Relaxed structures: P4/nmm SnO(001) on P21/m In6S7(001)

5 cells of SnO(001) on 2 of In6S7(001), with [100] along [010]; the film is strained by +2.3% and −3.8% in the plane and +1.2% along its normal. The learned potential PET-MAD placed the film on the substrate, for up to three pairs of terminations. DFT then relaxed up to 6 Å on each side of the interface, with the rest of the substrate held and the rest of the film rigid, and the same atoms of each slab alone.

The interface (48 In, 50 O, 56 S and 50 Sn atoms), relaxed in r2SCAN+rVV10:
204
Lattice="3.8858 0 0 0 18.2593 0 0 0 71.68" pbc="T T F"
S 2.909 2.043 7.13
S 2.909 11.173 7.13
In 0.966 0.602 8.159
In 0.966 9.731 8.159
S 2.907 8.005 8.356
S 2.907 17.135 8.356
In 2.911 3.387 9.262
In 2.911 12.517 9.262
In 2.91 6.072 9.972
In 2.91 15.201 9.972
S 0.969 2.06 10.279
S 0.969 11.19 10.279
S 0.967 6.822 11.447
S 0.967 15.952 11.447
In 2.925 0.191 11.819
In 2.925 9.321 11.819
S 2.914 3.964 12.826
S 2.914 13.094 12.826
In 0.971 5.416 13.665
In 0.971 14.545 13.665
S 0.971 1.024 13.896
S 0.971 10.154 13.896
In 2.914 2.481 14.891
S 2.914 7.007 14.875
In 2.914 11.61 14.891
S 2.914 16.137 14.875
S 0.971 4.149 15.97
In 0.971 8.675 15.953
S 0.971 13.278 15.97
In 0.971 17.805 15.953
S 2.914 1.002 16.949
S 2.914 10.131 16.949
In 2.914 5.74 17.179
In 2.914 14.87 17.179
S 0.971 7.192 18.018
S 0.971 16.322 18.018
In 0.971 1.531 19.215
S 2.914 4.174 19.247
In 0.971 10.66 19.215
S 2.914 13.303 19.247
In 0.971 5.013 20.662
In 0.971 14.143 20.662
S 2.914 8.974 20.886
S 2.914 18.103 20.886
In 0.971 7.532 21.793
In 0.971 16.662 21.793
S 0.971 2.985 22.315
S 0.971 12.114 22.315
In 2.914 1.302 23.058
In 2.914 10.431 23.058
S 2.914 5.826 23.746
S 2.914 14.956 23.746
S 0.971 8.881 23.94
S 0.971 18.011 23.94
In 0.971 4.276 24.628
In 0.971 13.406 24.628
S 2.914 2.593 25.371
S 2.914 11.723 25.371
In 2.914 7.176 25.894
In 2.914 16.305 25.894
S 0.971 5.734 26.801
S 0.971 14.864 26.801
In 2.914 0.565 27.024
In 2.914 9.694 27.024
S 0.971 1.404 28.439
S 0.971 10.534 28.439
In 2.914 4.047 28.471
In 2.914 13.177 28.471
S 2.914 7.516 29.668
S 2.914 16.645 29.668
In 0.971 8.967 30.507
In 0.971 18.097 30.507
S 0.971 4.576 30.738
S 0.971 13.706 30.738
S 2.914 1.429 31.717
In 2.914 6.032 31.733
S 2.914 10.559 31.717
In 2.914 15.162 31.733
In 0.971 3.097 32.795
S 0.971 7.7 32.812
In 0.971 12.227 32.795
S 0.971 16.83 32.812
S 2.914 4.553 33.791
S 2.914 13.683 33.791
In 2.914 0.162 34.021
In 2.914 9.292 34.021
S 0.971 1.614 34.86
S 0.971 10.744 34.86
In 0.985 14.578 35.909
In 0.979 5.214 35.952
S 2.914 7.746 36.064
S 2.914 17.063 36.324
S 2.914 12.713 37.369
S 2.914 3.472 37.55
In 0.971 8.573 37.492
In 0.971 17.667 37.879
In 0.972 11.24 38.118
In 0.972 2.149 38.552
S 0.972 6.792 39.223
S 0.972 15.645 39.428
In 2.915 5.133 39.632
In 2.914 13.923 39.705
S 0.971 12.215 40.411
S 0.972 3.649 40.602
Sn 2.915 9.85 42.335
Sn 2.915 6.089 42.587
Sn 2.915 13.693 42.73
Sn 2.914 2.318 42.757
Sn 2.914 17.155 42.859
O 0.972 9.836 43.489
O 0.972 6.134 43.62
O 2.914 11.72 43.595
O 2.915 7.971 43.652
O 2.915 4.293 43.802
O 0.972 13.572 43.752
O 0.971 2.422 43.919
O 0.972 17.108 43.963
O 2.914 15.328 44.12
O 2.915 0.608 44.195
Sn 0.972 11.614 44.748
Sn 0.972 8.032 44.752
Sn 0.972 4.322 44.931
Sn 0.972 0.665 45.215
Sn 0.972 15.306 45.166
Sn 2.915 2.506 47.565
Sn 2.915 6.157 47.565
Sn 2.915 9.809 47.565
Sn 2.915 13.461 47.565
Sn 2.915 17.113 47.565
O 0.973 2.508 48.672
O 0.973 6.16 48.672
O 0.973 9.812 48.672
O 0.973 13.464 48.672
O 0.973 17.116 48.672
O 2.916 0.68 48.78
O 2.916 4.331 48.78
O 2.916 7.983 48.78
O 2.916 11.635 48.78
O 2.916 15.287 48.78
Sn 0.973 0.682 49.887
Sn 0.973 4.334 49.887
Sn 0.973 7.986 49.887
Sn 0.973 11.638 49.887
Sn 0.973 15.289 49.887
Sn 2.915 2.506 52.394
Sn 2.915 6.157 52.394
Sn 2.915 9.809 52.394
Sn 2.915 13.461 52.394
Sn 2.915 17.113 52.394
O 0.973 2.508 53.5
O 0.973 6.16 53.5
O 0.973 9.812 53.5
O 0.973 13.464 53.5
O 0.973 17.116 53.5
O 2.916 0.68 53.608
O 2.916 4.331 53.608
O 2.916 7.983 53.608
O 2.916 11.635 53.608
O 2.916 15.287 53.608
Sn 0.973 0.682 54.716
Sn 0.973 4.334 54.716
Sn 0.973 7.986 54.716
Sn 0.973 11.638 54.716
Sn 0.973 15.289 54.716
Sn 2.915 2.506 57.222
Sn 2.915 6.157 57.222
Sn 2.915 9.809 57.222
Sn 2.915 13.461 57.222
Sn 2.915 17.113 57.222
O 0.973 2.508 58.329
O 0.973 6.16 58.329
O 0.973 9.812 58.329
O 0.973 13.464 58.329
O 0.973 17.116 58.329
O 2.916 0.68 58.437
O 2.916 4.331 58.437
O 2.916 7.983 58.437
O 2.916 11.635 58.437
O 2.916 15.287 58.437
Sn 0.973 0.682 59.545
Sn 0.973 4.334 59.545
Sn 0.973 7.986 59.545
Sn 0.973 11.638 59.545
Sn 0.973 15.289 59.545
Sn 2.91 2.51 62.159
Sn 2.91 6.162 62.159
Sn 2.91 9.814 62.159
Sn 2.91 13.466 62.159
Sn 2.91 17.118 62.159
O 0.966 2.515 63.263
O 0.966 6.167 63.263
O 0.966 9.819 63.263
O 0.966 13.471 63.263
O 0.966 17.123 63.263
O 2.911 0.684 63.38
O 2.911 4.336 63.38
O 2.911 7.988 63.38
O 2.911 11.64 63.38
O 2.911 15.292 63.38
Sn 0.969 0.689 64.493
Sn 0.969 4.34 64.493
Sn 0.969 7.992 64.493
Sn 0.969 11.644 64.493
Sn 0.969 15.296 64.493

The strained slab of P4/nmm SnO(001) alone (50 O and 50 Sn atoms), relaxed in r2SCAN+rVV10:
100
Lattice="3.8858 0 0 0 18.2593 0 0 0 35.84" pbc="T T F"
Sn 2.918 2.499 7.027
Sn 2.918 6.15 7.027
Sn 2.918 9.802 7.027
Sn 2.918 13.454 7.027
Sn 2.918 17.106 7.027
O 0.975 2.499 8.133
O 0.975 6.151 8.133
O 0.975 9.802 8.133
O 0.975 13.454 8.133
O 0.975 17.106 8.133
O 2.918 0.673 8.253
O 2.918 4.324 8.253
O 2.918 7.976 8.253
O 2.918 11.628 8.253
O 2.918 15.28 8.253
Sn 0.975 0.673 9.355
Sn 0.975 4.324 9.355
Sn 0.975 7.976 9.355
Sn 0.975 11.628 9.355
Sn 0.975 15.28 9.355
Sn 2.922 2.497 11.945
Sn 2.922 6.149 11.945
Sn 2.922 9.8 11.945
Sn 2.922 13.452 11.945
Sn 2.922 17.104 11.945
O 0.98 2.499 13.051
O 0.98 6.151 13.051
O 0.98 9.803 13.051
O 0.98 13.455 13.051
O 0.98 17.107 13.051
O 2.922 0.67 13.16
O 2.922 4.322 13.16
O 2.922 7.974 13.16
O 2.922 11.626 13.16
O 2.922 15.278 13.16
Sn 0.979 0.673 14.267
Sn 0.979 4.325 14.267
Sn 0.979 7.977 14.267
Sn 0.979 11.629 14.267
Sn 0.979 15.28 14.267
Sn 2.922 2.497 16.773
Sn 2.922 6.149 16.773
Sn 2.922 9.8 16.773
Sn 2.922 13.452 16.773
Sn 2.922 17.104 16.773
O 0.98 2.499 17.88
O 0.98 6.151 17.88
O 0.98 9.803 17.88
O 0.98 13.455 17.88
O 0.98 17.107 17.88
O 2.922 0.67 17.988
O 2.922 4.322 17.988
O 2.922 7.974 17.988
O 2.922 11.626 17.988
O 2.922 15.278 17.988
Sn 0.979 0.673 19.096
Sn 0.979 4.325 19.096
Sn 0.979 7.977 19.096
Sn 0.979 11.629 19.096
Sn 0.979 15.28 19.096
Sn 2.922 2.497 21.602
Sn 2.922 6.149 21.602
Sn 2.922 9.8 21.602
Sn 2.922 13.452 21.602
Sn 2.922 17.104 21.602
O 0.98 2.499 22.709
O 0.98 6.151 22.709
O 0.98 9.803 22.709
O 0.98 13.455 22.709
O 0.98 17.107 22.709
O 2.922 0.67 22.817
O 2.922 4.322 22.817
O 2.922 7.974 22.817
O 2.922 11.626 22.817
O 2.922 15.278 22.817
Sn 0.979 0.673 23.924
Sn 0.979 4.325 23.924
Sn 0.979 7.977 23.924
Sn 0.979 11.629 23.924
Sn 0.979 15.28 23.924
Sn 2.916 2.501 26.539
Sn 2.916 6.153 26.539
Sn 2.916 9.805 26.539
Sn 2.916 13.457 26.539
Sn 2.916 17.109 26.539
O 0.973 2.506 27.643
O 0.973 6.158 27.643
O 0.973 9.81 27.643
O 0.973 13.462 27.643
O 0.973 17.114 27.643
O 2.918 0.675 27.76
O 2.918 4.327 27.76
O 2.918 7.979 27.76
O 2.918 11.631 27.76
O 2.918 15.283 27.76
Sn 0.975 0.68 28.873
Sn 0.975 4.331 28.873
Sn 0.975 7.983 28.873
Sn 0.975 11.635 28.873
Sn 0.975 15.287 28.873
